KInS3 (Cmc21)

KInS3 was modelled from KTlS3 (Cmc21; itself a constructed crystal) by replacing Tl by In.

Method
The geometry is from PBEsol (our DFT code, 420 eV cutoff) under symmetry constraints. Single-point runs followed with the hybrid HSE06 (VASP). Values from the machine-learned potential PET-OMAD-S follow a separate relaxation.

Computing times, on virtual CPUs of a shared AMD EPYC server
Method | k-points | One run
PBEsol (our DFT code) | 4×4×4 | 31 s on 1 CPU
r2SCAN (our DFT code) | 4×4×4 | 30 s on 1 CPU
PBE0-1/3 (our DFT code) | 2×2×2 | 38 s on 1 CPU
HSE06 (VASP) | 2×2×2 | not given
PET-OMAD-S | n/a | under 1 s on 1 CPU
One run is the wall time to compute the 10-atom cell from scratch, at fixed geometry with those k-points, plus any analysis of its bands, orbitals and charges, which differs between methods.

A machine-learned potential finds that this structure, once disturbed, distorts and gains at least 16 meV per atom. The formation energy's elemental references include the S8 molecule.

Properties
Band gap (eV): PBEsol gives 0.51, HSE06 gives 1.29
Formation energy (eV/atom): PBEsol gives −0.473, PET-OMAD-S gives −0.471
Volume per atom (Å³): PBEsol gives 24.91, PET-OMAD-S gives 24.81
Harmonic-mean electron mass (m_e): PBEsol gives 0.242

In PBEsol the gap is nearly direct; the valence edge is mainly S p and In s. PBE0-1/3 typically makes a semiconductor's gap 1.1 eV too wide. The hybrid PBE0-1/3 in our DFT code disagrees on the band gap, giving 2.19 eV. BEEF-vdW in the program VASP disagrees on the volume per atom, giving 28.61 Å³. Local-orbital LDA in the program CP2K has no result, as its relaxation didn't settle in 14 steps.

Stability
At 0 K, PBEsol finds it unstable, with imaginary vibration at the zone centre (down to 40i cm⁻¹).

Structure
The crystal is orthorhombic (Cmc21). Its primitive cell in extended XYZ format, in Å:
10
Lattice="0 5.153 -3.4519 0 -5.153 -3.4519 -7.0021 0 0" pbc="T T T"
S -0.508 2.927 -3.452
S -4.009 -2.927 -3.452
S -6.25 -1.781 -1.624
S -2.749 1.781 -5.279
S -6.25 -1.781 -5.279
S -2.749 1.781 -1.624
K -3.535 4.263 -3.452
K -0.034 -4.263 -3.452
In -4.749 0.852 -3.452
In -1.248 -0.852 -3.452